Relaxed structures from a DFT study of the reaction O-Sn(NMe2)3* + OH → O-Sn(NMe2)2(NMeCH2)* + H2O (hydrogen abstraction by a radical; following O-H* + Sn(NMe2)4 → O-Sn(NMe2)3* + HNMe2; the grafted Sn is bonded to one O of the surface) on α-cristobalite SiO2(101) with 4.9 single silanols per nm²

They can include metastable forms and reference structures, such as a clean host or a free molecule. Learned potentials proposed many of the starting structures, and made any amorphous part.

A slab (C6H32N3O64Si32Sn, net moment 1 μB), relaxed in r2SCAN+rVV10 with the first 40 atoms held:
138
Lattice="12.8567 0 0 -2.0524 12.6918 0 0 0 27.5" pbc="T T F"
H 7.08 2.814 6
H 3.353 5.987 6
H -0.375 9.16 6
H 8.755 12.333 6
H 1.73 0.184 6.474
H 10.859 3.357 6.474
H 7.132 6.53 6.474
H 3.405 9.703 6.474
O 5.86 1.102 7.332
O 2.133 4.275 7.332
O 11.262 7.448 7.332
O 7.535 10.621 7.332
Si 6.589 2.542 7.355
Si 2.862 5.715 7.355
Si -0.866 8.888 7.355
Si 8.264 12.061 7.355
Si 2.254 0.295 7.843
O 9.267 0.518 7.773
Si 11.383 3.467 7.843
O 5.539 3.691 7.773
Si 7.656 6.64 7.843
O 1.812 6.864 7.773
Si 3.929 9.813 7.843
O 10.941 10.037 7.773
O 0 2.816 7.898
O 9.129 5.989 7.898
O 5.402 9.162 7.898
O 1.675 12.335 7.898
Si 5.232 0.017 8.345
O 2.383 1.84 8.29
Si 1.505 3.19 8.345
O 11.512 5.013 8.29
Si 10.634 6.363 8.345
O 7.785 8.186 8.29
Si 6.907 9.536 8.345
O 4.058 11.358 8.29
O 7.806 2.577 8.414
O 4.078 5.75 8.414
O 0.351 8.923 8.414
O 9.481 12.096 8.414
Si 9.097 1.722 8.841
O 10.41 2.667 8.868
Si 5.376 4.888 8.85
O 6.68 5.844 8.864
Si 1.653 8.066 8.852
O 2.954 9.02 8.864
Si 10.78 11.241 8.856
O -0.774 12.194 8.864
O 5.229 0.622 9.848
O 1.557 3.843 9.814
O 10.688 6.976 9.839
O 6.949 10.181 9.821
O 8.81 1.166 10.324
O 5.182 4.275 10.331
O 1.483 7.482 10.351
O 10.586 10.7 10.37
O 0.189 2.107 11.212
O 9.271 5.251 11.222
O 5.547 8.454 11.189
Si 4.642 0.364 11.337
Si 0.946 3.54 11.267
Si 10.042 6.673 11.279
Si 6.296 9.889 11.264
O 1.794 11.645 11.327
O -0.129 4.702 11.624
O 9.022 7.867 11.648
O 5.268 11.062 11.645
O 3.637 1.563 11.743
O 10.887 0.654 11.803
Si 9.404 1.289 11.815
Si 5.703 4.464 11.851
Si 1.994 7.676 11.876
Si 11.087 10.859 11.903
O 7.18 3.829 12.041
O 3.47 7.066 12.107
O -0.306 10.234 12.106
O 5.859 6.034 12.191
Si 12.364 1.093 12.275
O 9.575 2.839 12.286
Si 8.712 4.208 12.336
Si 5.031 7.412 12.322
O 2.052 9.217 12.315
O 5.844 0.359 12.421
O 2.104 3.599 12.376
O 11.191 6.654 12.426
O 7.475 9.871 12.376
O -1.705 12.41 12.387
Si 1.239 10.618 12.46
Si -0.302 5.85 12.747
O 8.446 0.488 12.823
O 0.964 6.843 12.824
Si 8.792 9.025 12.754
O 10.052 10.033 12.848
Si 5.106 12.185 12.812
Si 3.398 2.726 12.853
O 4.686 3.723 12.853
O 12.334 1.8 13.744
H 12.033 2.714 13.78
O 8.862 4.915 13.807
O 5.276 8.055 13.792
O 1.428 11.253 13.901
H 6.181 8.289 14.033
H 9.725 4.833 14.225
O -0.557 5.14 14.205
H 8.655 7.376 14.247
O 8.497 8.326 14.202
O 3.024 2.209 14.312
O 5.041 11.546 14.279
H 4.352 10.911 14.615
H 0.233 4.891 14.693
H 3.414 1.46 14.882
H 2.357 8.484 14.86
H 1.122 0.571 15.116
H -1.316 9.325 15.187
H 10.27 12.408 15.235
C -1.5 12.363 15.334
H 5.889 0.49 15.369
H 3.907 8.035 15.566
C 3.008 8.631 15.725
N -0.903 11.301 15.669
N 3.376 10.043 15.843
H 10.141 10.216 15.818
C 11.22 10.076 15.914
Sn 1.514 11.192 15.902
H 5.373 2.079 15.954
N 3.921 0.574 16.136
C 5.322 0.999 16.147
H 2.497 8.254 16.622
H 5.172 9.67 16.837
H -1.389 9.705 16.91
C 4.243 10.231 16.999
H 5.81 0.815 17.114
H 3.192 2.271 17.13
H 4.507 11.283 17.111
H 2.179 0.833 17.306
C 3.212 1.182 17.26
H 3.801 9.866 17.937
H 3.688 0.968 18.227

A slab (C6H32N3O64Si32Sn, net moment 1 μB), relaxed in r2SCAN+rVV10 with the first 40 atoms held:
138
Lattice="12.8567 0 0 -2.0524 12.6918 0 0 0 27.5" pbc="T T F"
H 7.08 2.814 6
H 3.353 5.987 6
H -0.375 9.16 6
H 8.755 12.333 6
H 1.73 0.184 6.474
H 10.859 3.357 6.474
H 7.132 6.53 6.474
H 3.405 9.703 6.474
O 5.86 1.102 7.332
O 2.133 4.275 7.332
O 11.262 7.448 7.332
O 7.535 10.621 7.332
Si 6.589 2.542 7.355
Si 2.862 5.715 7.355
Si -0.866 8.888 7.355
Si 8.264 12.061 7.355
Si 2.254 0.295 7.843
O 9.267 0.518 7.773
Si 11.383 3.467 7.843
O 5.539 3.691 7.773
Si 7.656 6.64 7.843
O 1.812 6.864 7.773
Si 3.929 9.813 7.843
O 10.941 10.037 7.773
O 0 2.816 7.898
O 9.129 5.989 7.898
O 5.402 9.162 7.898
O 1.675 12.335 7.898
Si 5.232 0.017 8.345
O 2.383 1.84 8.29
Si 1.505 3.19 8.345
O 11.512 5.013 8.29
Si 10.634 6.363 8.345
O 7.785 8.186 8.29
Si 6.907 9.536 8.345
O 4.058 11.358 8.29
O 7.806 2.577 8.414
O 4.078 5.75 8.414
O 0.351 8.923 8.414
O 9.481 12.096 8.414
Si 10.775 11.238 8.846
Si 9.109 1.72 8.852
O 10.407 2.68 8.862
Si 5.377 4.889 8.853
O 6.679 5.846 8.864
Si 1.652 8.066 8.855
O 2.954 9.02 8.863
O -0.775 12.188 8.866
O 5.243 0.649 9.836
O 1.52 3.847 9.811
O 10.67 7.006 9.823
O 6.922 10.172 9.826
O 5.185 4.294 10.345
O 10.521 10.658 10.331
O 8.955 1.15 10.356
O 1.475 7.507 10.364
O 0.122 2.144 11.242
O 9.208 5.334 11.216
O 1.753 11.663 11.225
Si 4.594 0.387 11.294
Si 0.874 3.581 11.257
Si 9.995 6.748 11.258
O 5.486 8.508 11.26
Si 6.266 9.928 11.277
O -0.166 4.769 11.603
O 8.973 7.948 11.597
O 5.254 11.132 11.624
O 3.584 1.591 11.673
Si 11.051 10.836 11.846
Si 9.426 1.366 11.892
Si 5.668 4.503 11.877
Si 1.936 7.707 11.905
O -0.34 10.184 11.981
O 7.148 3.905 12.117
O 10.899 0.767 12.171
O 5.78 6.072 12.229
O 3.409 7.105 12.171
O 9.539 2.935 12.268
O 2.025 9.264 12.328
Si 1.17 10.641 12.344
O -1.659 12.393 12.252
O 5.757 0.372 12.421
Si 12.46 1.105 12.383
O 2.054 3.636 12.351
Si 8.688 4.301 12.358
O 11.147 6.758 12.395
Si 4.967 7.456 12.384
O 7.442 9.942 12.388
Si -0.385 5.896 12.745
Si 8.752 9.07 12.745
O 8.359 0.598 12.825
Si 3.341 2.751 12.786
O 0.883 6.897 12.838
O 10.03 10.058 12.837
Si 5.064 12.253 12.783
O 4.642 3.719 12.851
O -0.111 1.77 13.846
O 8.898 5.009 13.817
O 1.252 11.393 13.754
O 5.212 8.083 13.864
H 0.829 1.825 14.095
H 6.132 8.246 14.114
O 2.893 2.157 14.216
H 9.803 4.971 14.158
O -0.723 5.177 14.17
O 8.42 8.339 14.165
H -0.355 4.297 14.312
H 8.692 7.418 14.251
O 4.972 11.608 14.258
H 4.377 10.863 14.492
H 3.433 1.533 14.798
H -1.171 11.519 14.844
H 1.98 8.565 14.925
H 6.102 0.733 15.422
H 3.532 7.996 15.537
C 2.695 8.666 15.742
Sn 1.692 11.398 15.651
N 3.204 10.043 15.811
H 10.832 10.339 15.843
C -1.327 11.182 15.869
H 5.46 2.275 16.016
N 4.092 0.691 16.072
C 5.465 1.191 16.177
H -1.793 11.999 16.434
N -0.064 10.761 16.46
H 2.203 8.35 16.672
H 5.01 9.545 16.733
C 4.154 10.204 16.913
H 4.527 11.228 16.947
H 2.237 0.82 17.079
H 3.204 2.302 17.072
H 5.902 1.001 17.166
C 3.252 1.212 17.158
C -0.081 10.403 17.79
H 3.731 9.941 17.893
H 3.643 0.961 18.151
H 0.816 9.99 18.232
H -1.035 10.286 18.286

A slab (C6H32N3O64Si32Sn, net moment 1 μB), relaxed in r2SCAN+rVV10 with the first 40 atoms held:
138
Lattice="12.8567 0 0 -2.0524 12.6918 0 0 0 27.5" pbc="T T F"
H 7.08 2.814 6
H 3.353 5.987 6
H -0.375 9.16 6
H 8.755 12.333 6
H 1.73 0.184 6.474
H 10.859 3.357 6.474
H 7.132 6.53 6.474
H 3.405 9.703 6.474
O 5.86 1.102 7.332
O 2.133 4.275 7.332
O 11.262 7.448 7.332
O 7.535 10.621 7.332
Si 6.589 2.542 7.355
Si 2.862 5.715 7.355
Si -0.866 8.888 7.355
Si 8.264 12.061 7.355
Si 2.254 0.294 7.843
O 9.266 0.518 7.774
Si 11.383 3.467 7.843
O 5.539 3.691 7.774
Si 7.656 6.64 7.843
O 1.812 6.864 7.774
Si 3.929 9.813 7.843
O 10.942 10.037 7.774
O 0 2.816 7.898
O 9.129 5.989 7.898
O 5.402 9.162 7.898
O 1.675 12.335 7.898
Si 5.232 0.017 8.345
O 2.383 1.84 8.29
Si 1.505 3.19 8.345
O 11.512 5.013 8.29
Si 10.634 6.363 8.345
O 7.785 8.186 8.29
Si 6.907 9.536 8.345
O 4.058 11.358 8.29
O 7.806 2.577 8.414
O 4.078 5.75 8.414
O 0.351 8.923 8.414
O 9.48 12.096 8.414
Si 10.775 11.238 8.847
Si 9.109 1.72 8.853
O 10.408 2.679 8.863
Si 5.377 4.889 8.854
O 6.679 5.846 8.865
Si 1.652 8.066 8.856
O 2.954 9.02 8.864
O -0.775 12.188 8.866
O 5.243 0.647 9.836
O 1.521 3.847 9.811
O 10.67 7.007 9.822
O 6.923 10.173 9.826
O 5.186 4.294 10.345
O 10.521 10.659 10.332
O 8.955 1.15 10.357
O 1.475 7.507 10.364
O 0.121 2.146 11.243
O 9.206 5.337 11.216
O 1.749 11.667 11.231
Si 4.594 0.39 11.295
Si 0.874 3.582 11.257
Si 9.995 6.751 11.257
O 5.482 8.513 11.261
Si 6.265 9.932 11.276
O -0.166 4.771 11.602
O 8.973 7.951 11.596
O 5.255 11.137 11.622
O 3.586 1.597 11.671
Si 11.05 10.837 11.847
Si 9.426 1.369 11.893
Si 5.669 4.506 11.877
Si 1.935 7.708 11.905
O -0.342 10.185 11.983
O 7.148 3.908 12.119
O 10.899 0.77 12.173
O 5.781 6.076 12.226
O 3.408 7.106 12.173
O 9.539 2.938 12.266
O 2.025 9.266 12.327
Si 1.168 10.642 12.347
O -1.66 12.394 12.252
O 5.756 0.375 12.423
Si 12.46 1.107 12.384
O 2.053 3.638 12.352
Si 8.688 4.303 12.358
O 11.147 6.76 12.395
Si 4.966 7.459 12.384
O 7.441 9.943 12.388
Si -0.386 5.898 12.745
Si 8.75 9.072 12.745
O 8.358 0.603 12.826
Si 3.342 2.755 12.786
O 0.882 6.898 12.838
O 10.028 10.061 12.838
Si 5.064 12.256 12.783
O 4.641 3.725 12.851
O -0.111 1.772 13.847
O 8.9 5.012 13.817
O 1.245 11.386 13.761
O 5.213 8.083 13.865
H 0.828 1.824 14.096
H 6.133 8.246 14.114
O 2.898 2.158 14.215
H 9.805 4.974 14.157
O -0.724 5.177 14.168
H 8.69 7.417 14.248
O 8.419 8.339 14.164
H -0.358 4.297 14.309
O 4.973 11.609 14.257
H 4.38 10.862 14.493
H 3.445 1.54 14.796
H 1.976 8.579 14.921
H -1.169 11.428 14.858
H 6.124 0.74 15.427
H 3.523 7.994 15.531
C 2.694 8.673 15.738
Sn 1.71 11.408 15.652
N 3.218 10.045 15.805
H 10.875 10.268 15.913
C -1.308 11.131 15.897
H 5.482 2.283 16.017
N 4.111 0.701 16.07
C 5.485 1.199 16.179
H -1.794 11.957 16.431
N -0.03 10.773 16.494
H 2.2 8.364 16.669
H 5.019 9.528 16.723
C 4.17 10.196 16.905
H 4.554 11.216 16.94
H 2.253 0.836 17.068
H 3.224 2.315 17.066
H 5.917 1.01 17.17
C 3.268 1.224 17.152
C -0.027 10.451 17.833
H 3.746 9.936 17.885
H 3.654 0.972 18.147
H 0.884 10.075 18.28
H -0.971 10.348 18.35
